Relaxed crystal structures

BaCu4P2 (R-3m), relaxed in r2SCAN:
{"group": "R-3m", "cell": {"a": 4.058, "c": 24.441}, "sites": [["Ba", "3a", 0, 0, 0], ["Cu", "6c", 0, 0, 0.1448], ["Cu", "6c", 0, 0, 0.4389], ["P", "6c", 0, 0, 0.2403]]}

KCu4Sb2 (R-3m), relaxed in PBEsol:
{"group": "R-3m", "cell": {"a": 4.232, "c": 27.299}, "sites": [["K", "3a", 0, 0, 0], ["Cu", "6c", 0, 0, 0.1445], ["Cu", "6c", 0, 0, 0.4542], ["Sb", "6c", 0, 0, 0.2415]]}

BaCu4As2 (R-3m), relaxed in PBEsol:
{"group": "R-3m", "cell": {"a": 4.146, "c": 24.426}, "sites": [["Ba", "3a", 0, 0, 0], ["Cu", "6c", 0, 0, 0.1442], ["Cu", "6c", 0, 0, 0.4442], ["As", "6c", 0, 0, 0.2434]]}

Li4LaP2 (R-3m), relaxed in r2SCAN:
{"group": "R-3m", "cell": {"a": 4.203, "c": 23.431}, "sites": [["Li", "6c", 0, 0, 0.1401], ["Li", "6c", 0, 0, 0.4306], ["La", "3a", 0, 0, 0], ["P", "6c", 0, 0, 0.249]]}
